Relaxed surfaces of Fe7Co4Ga (P-1)

Miller indices refer to the conventional cell with roughly a = 4.7 Å, b = 5.0 Å, c = 6.2 Å, alpha = 82.8°, beta = 77.5°, gamma = 80.1°. A slab's termination, or an adsorbate's site, needn't be the most stable one. Unless it was free, the lattice is the bulk crystal's, which may come from another functional.

A (001) slab (8 Co, 14 Fe and 2 Ga atoms, net moment 53.4 μB), relaxed in r2SCAN with the first 8 atoms held:
24
Lattice="4.7295 0 0 0.8495 4.8796 0 0 0 24.2706" pbc="T T F"
Fe 1.312 0.619 11.108
Fe 3.923 1.825 11.145
Ga 1.737 3.059 11.108
Fe 4.28 4.293 11.071
Fe 0.018 0.002 13.138
Co 2.604 1.238 13.125
Co 0.445 2.43 13.161
Fe 3.075 3.677 13.156
Co 3.911 1.853 7.148
Fe 1.77 3.044 7.056
Fe 4.264 4.299 7.098
Co 1.29 0.619 7.185
Fe 5.134 2.452 9.046
Co 3.03 3.692 9.042
Fe 2.61 1.245 9.078
Co 0.864 4.877 9.088
Co 1.337 0.618 15.126
Fe 3.922 1.861 15.133
Fe 1.727 3.065 15.138
Co 4.328 4.301 15.117
Fe 0.034 0.055 17.058
Fe 2.603 1.219 17.084
Fe 0.504 2.429 17.152
Ga 3.058 3.657 17.355

A (101) slab (12 Co, 21 Fe and 3 Ga atoms, net moment 79.9 μB), relaxed in r2SCAN with the first 12 atoms held:
36
Lattice="4.953 0 0 0.0234 6.9808 0 0 0 24.3054" pbc="T T F"
Fe 0.821 1.171 11.112
Fe 4.118 5.834 11.112
Fe 3.282 1.2 11.211
Co 2.477 3.514 11.157
Fe 4.961 3.518 11.212
Co 1.649 5.838 11.166
Fe 2.457 0.026 13.183
Ga 4.934 0.026 13.183
Fe 1.628 2.369 13.179
Co 4.093 2.386 13.194
Co 0.845 4.647 13.171
Fe 3.31 4.664 13.186
Fe 3.249 1.157 7.034
Fe 0.049 3.475 7.046
Fe 4.135 5.824 7.149
Fe 2.517 3.57 7.172
Co 1.663 5.859 7.197
Co 0.785 1.167 7.256
Fe 2.477 0.01 9.136
Ga 4.126 2.339 9.137
Fe 1.654 2.357 9.138
Fe 0.816 4.684 9.119
Co 3.291 4.702 9.14
Co 4.964 6.957 9.137
Fe 0.814 1.206 15.25
Co 3.286 1.2 15.199
Co 2.469 3.527 15.194
Fe 4.943 3.532 15.177
Fe 1.646 5.817 15.178
Fe 4.114 5.857 15.26
Co 4.883 0.059 17.145
Co 1.678 2.363 17.108
Fe 2.425 0.08 17.189
Fe 4.139 2.34 17.201
Fe 3.25 4.685 17.156
Ga 0.773 4.69 17.455

A (1-20) slab (24 Co, 42 Fe and 6 Ga atoms, net moment 160.3 μB), relaxed in r2SCAN:
72
Lattice="6.2267 0 0 -2.6566 11.0914 0 0 0 24.3119" pbc="T T F"
Ga 3.89 9.685 6.832
Fe 5.239 4.115 7.021
Fe 4.497 6.961 7.023
Fe -0.274 1.406 7.087
Fe 3.553 2.268 7.147
Fe 1.569 10.676 7.126
Co 1.984 0.448 7.23
Co 1.31 3.267 7.199
Co 2.946 5.069 7.245
Fe 0.663 6.04 7.156
Co 2.218 7.873 7.197
Fe 0.003 8.771 7.165
Co 3.941 0.921 9.135
Fe 1.631 1.86 9.136
Fe 5.519 2.79 9.066
Co 3.246 3.659 9.129
Fe 0.998 4.598 9.149
Ga 4.897 5.537 9.084
Fe 2.57 6.51 9.125
Co 0.316 7.422 9.145
Fe -1.954 8.322 9.112
Fe 1.919 9.23 9.131
Co -0.354 10.164 9.136
Fe -2.648 11.069 9.075
Ga -0.33 1.381 11.132
Fe 3.564 2.339 11.144
Co 0.636 6.013 11.148
Fe -1.66 6.933 11.135
Fe 3.86 9.726 11.105
Co 1.579 10.607 11.137
Fe 2.002 0.431 11.167
Co 1.327 3.259 11.165
Fe -0.954 4.148 11.164
Fe 2.926 5.066 11.153
Co 2.272 7.861 11.153
Fe -0.025 8.798 11.161
Fe 4.857 5.563 13.147
Co 2.576 6.452 13.147
Fe 1.9 9.28 13.145
Fe 3.927 0.913 13.151
Co 1.631 1.85 13.159
Fe -0.664 2.778 13.177
Co 3.267 3.698 13.164
Fe 0.976 4.646 13.159
Fe 0.339 7.373 13.168
Ga -1.994 8.331 13.18
Co -0.333 10.196 13.175
Fe -2.614 11.077 13.207
Fe 1.984 0.482 15.181
Fe 5.856 1.39 15.2
Co 3.587 2.29 15.167
Fe 1.333 3.201 15.187
Ga -0.994 4.175 15.228
Fe 2.905 5.114 15.163
Co 0.657 6.052 15.183
Fe -1.616 6.922 15.246
Fe 2.271 7.851 15.176
Co -0.038 8.791 15.177
Fe 3.894 9.734 15.237
Co 1.6 10.639 15.175
Fe 3.9 0.941 17.147
Co 1.685 1.839 17.115
Co 0.956 4.643 17.067
Co 2.592 6.445 17.113
Co 1.919 9.263 17.082
Fe 3.24 3.671 17.156
Fe 0.35 7.444 17.165
Fe 4.177 8.306 17.225
Fe -0.323 10.127 17.186
Fe -0.594 2.751 17.289
Fe -1.336 5.597 17.29
Ga 0.012 0.027 17.48

A (12-1) slab (24 Co, 42 Fe and 6 Ga atoms, net moment 160.4 μB), relaxed in r2SCAN:
72
Lattice="8.573 0 0 2.8643 8.0836 0 0 0 24.2985" pbc="T T F"
Ga 1.367 0.043 6.876
Fe 7.099 4.066 7.019
Fe 2.883 2.102 7.129
Fe 8.588 2.128 7.147
Fe 2.926 5.957 7.127
Fe 7.239 8.063 7.089
Fe 10.016 8.077 7.138
Co 5.735 2.011 7.239
Co 4.343 4.011 7.218
Co 1.494 4.064 7.202
Fe 5.651 6.04 7.17
Co 8.625 6.037 7.225
Fe 1.428 1.974 9.132
Co 4.299 1.995 9.133
Fe 7.167 1.965 9.129
Fe 2.902 4.022 9.135
Fe 5.738 4.037 9.143
Ga 8.549 4.047 9.127
Co 4.302 6.057 9.135
Fe 7.153 6.11 9.108
Fe 10.059 6.091 9.137
Co 2.892 8.061 9.14
Fe 5.723 8.08 9.057
Co 8.63 8.076 9.077
Co 8.601 2.01 11.143
Fe 2.888 2.056 11.137
Co 4.338 4.032 11.122
Fe 5.736 5.999 11.143
Fe 4.319 8.072 11.14
Ga 7.168 8.072 11.114
Fe 10.051 8.061 11.119
Fe 5.755 2.049 11.154
Fe 1.454 4.027 11.15
Co 7.157 4.014 11.189
Co 2.895 6.039 11.156
Fe 8.597 6.004 11.156
Fe 1.453 1.957 13.144
Co 7.178 6.05 13.142
Fe 10.049 6.085 13.142
Co 2.916 8.076 13.11
Fe 8.619 8.062 13.148
Fe 4.321 1.95 13.161
Co 7.181 1.996 13.156
Ga 2.905 4.017 13.184
Fe 5.754 4.017 13.159
Fe 8.595 4.029 13.18
Fe 4.337 6.09 13.155
Co 5.735 8.057 13.177
Co 2.91 2.011 15.165
Fe 5.781 2.032 15.166
Fe 8.615 2.04 15.17
Co 1.443 4.014 15.221
Fe 4.35 4.009 15.242
Co 7.181 4.028 15.158
Fe 2.92 5.979 15.191
Co 5.771 6.032 15.163
Fe 8.587 5.998 15.162
Ga 10.097 8.042 15.171
Fe 4.335 8.052 15.156
Fe 7.171 8.067 15.164
Co 1.474 1.994 17.059
Fe 4.422 6.049 17.129
Co 10.021 6.053 17.073
Co 8.579 8.025 17.097
Co 5.73 8.078 17.08
Fe 4.326 1.904 17.169
Fe 7.193 1.877 17.152
Fe 2.833 4.026 17.21
Fe 8.63 4.012 17.161
Fe 7.147 6.132 17.171
Fe 2.974 8.023 17.279
Ga 5.842 3.963 17.423

A (20-1) slab (24 Co, 42 Fe and 6 Ga atoms, net moment 159.9 μB), relaxed in r2SCAN:
72
Lattice="4.953 0 0 2.4805 14.0043 0 0 0 24.2599" pbc="T T F"
Ga 4.152 8.141 6.916
Fe 3.192 5.79 7.036
Fe 4.212 1.067 7.095
Fe 1.701 1.209 7.095
Fe 4.868 3.55 7.09
Fe 1.674 8.181 7.124
Fe 4.986 10.552 7.121
Fe 3.327 12.816 7.132
Co 2.379 3.563 7.192
Co 5.699 5.862 7.242
Co 2.503 10.497 7.171
Co 5.805 12.823 7.163
Co 0.005 0 9.111
Fe 0.806 2.341 9.074
Ga 3.288 2.33 9.124
Co 1.605 4.68 9.12
Fe 4.076 4.732 9.118
Fe 2.469 7.005 9.122
Co 4.934 7.007 9.144
Fe 5.782 9.274 9.088
Fe 3.302 9.368 9.105
Co 4.113 11.692 9.084
Fe 6.6 11.668 9.088
Fe 4.954 13.962 9.07
Co 4.129 1.146 11.147
Fe 1.639 1.171 11.132
Fe 4.925 3.463 11.099
Fe 2.433 3.56 11.142
Co 3.237 5.871 11.104
Fe 5.722 5.855 11.117
Fe 4.091 8.138 11.115
Co 1.626 8.181 11.128
Fe 2.473 10.509 11.119
Ga 4.95 10.508 11.122
Co 3.304 12.838 11.129
Fe 5.778 12.89 11.145
Co 2.423 0.04 13.113
Fe 4.913 0.015 13.128
Fe 3.254 2.301 13.115
Co 0.776 2.353 13.131
Fe 1.607 4.681 13.141
Ga 4.083 4.683 13.138
Co 2.453 7.009 13.132
Fe 4.942 7.053 13.145
Fe 3.31 9.335 13.143
Fe 6.599 11.63 13.117
Co 5.795 9.32 13.156
Fe 4.108 11.727 13.161
Co 1.594 1.187 15.149
Fe 1.611 8.186 15.138
Co 4.098 8.183 15.116
Co 2.474 10.51 15.14
Fe 4.956 10.458 15.142
Ga 5.744 12.861 15.136
Fe 4.078 1.228 15.19
Fe 2.432 3.522 15.172
Co 4.919 3.499 15.176
Fe 5.73 5.822 15.155
Fe 3.251 5.916 15.171
Fe 3.274 12.849 15.186
Co 3.333 9.329 17.018
Fe 0.752 2.375 17.128
Co 3.228 2.367 17.097
Fe 4.046 4.639 17.139
Co 1.576 4.693 17.089
Fe 2.406 7.009 17.136
Co 6.654 11.628 17.068
Fe 2.34 0.12 17.165
Fe 5.841 9.4 17.224
Fe 4.164 11.641 17.17
Fe 7.332 13.981 17.165
Ga 4.881 7.05 17.344

A (122) slab (24 Co, 42 Fe and 6 Ga atoms, net moment 159.8 μB), relaxed in r2SCAN:
72
Lattice="7.4187 0 0 3.339 9.3158 0 0 0 24.3238" pbc="T T F"
Ga 6.679 8.18 6.891
Fe 2.126 2.648 7.079
Fe 5.039 3.525 7.083
Fe 5.756 5.85 7.119
Co 1.33 0.357 7.201
Fe 4.198 1.203 7.173
Fe 6.894 1.873 7.153
Fe 7.71 4.268 7.158
Fe 3.026 5.039 7.173
Co 8.569 6.552 7.188
Co 3.864 7.371 7.198
Co 9.355 8.891 7.206
Fe 2.718 0.752 9.099
Co 5.538 1.526 9.139
Co 0.832 2.31 9.135
Ga 3.601 3.097 9.103
Co 6.335 3.861 9.13
Co 9.048 4.635 9.138
Fe 7.195 6.169 9.125
Fe 9.894 6.932 9.098
Fe 5.286 7.75 9.101
Fe 10.738 9.304 9.142
Fe 4.472 5.437 9.15
Fe 8.01 8.548 9.154
Fe 6.855 1.89 11.135
Fe 2.219 2.695 11.145
Fe 3.007 5.001 11.129
Co 5.84 5.785 11.149
Ga 3.885 7.353 11.143
Co 6.63 8.122 11.146
Fe 1.422 0.388 11.174
Fe 4.147 1.129 11.152
Fe 4.987 3.492 11.184
Fe 7.702 4.255 11.17
Co 8.554 6.576 11.153
Co 9.342 8.915 11.16
Fe 7.155 6.162 13.14
Fe 10.719 9.266 13.15
Co 2.8 0.739 13.164
Co 5.512 1.533 13.178
Ga 0.838 2.302 13.181
Co 3.588 3.078 13.17
Co 6.301 3.87 13.175
Fe 1.716 4.653 13.195
Fe 4.44 5.399 13.154
Fe 2.504 6.959 13.179
Fe 5.287 7.765 13.189
Fe 7.995 8.525 13.172
Fe 1.403 0.35 15.181
Fe 4.132 1.107 15.17
Fe 6.856 1.905 15.223
Fe 2.248 2.722 15.225
Fe 4.947 3.485 15.198
Fe 7.669 4.218 15.174
Co 3.094 5.02 15.186
Co 5.806 5.794 15.194
Ga 8.54 6.558 15.221
Co 3.891 7.345 15.189
Co 6.604 8.129 15.185
Fe 9.424 8.902 15.225
Co 2.787 0.764 17.118
Co 0.859 2.284 17.126
Co 3.573 3.103 17.136
Co 3.393 9.298 17.123
Fe 6.385 3.805 17.204
Fe 1.697 4.615 17.15
Fe 4.432 5.386 17.165
Fe 7.103 6.13 17.241
Fe 2.597 7.007 17.244
Fe 5.248 7.781 17.17
Fe 7.943 8.452 17.151
Ga 5.463 1.474 17.433
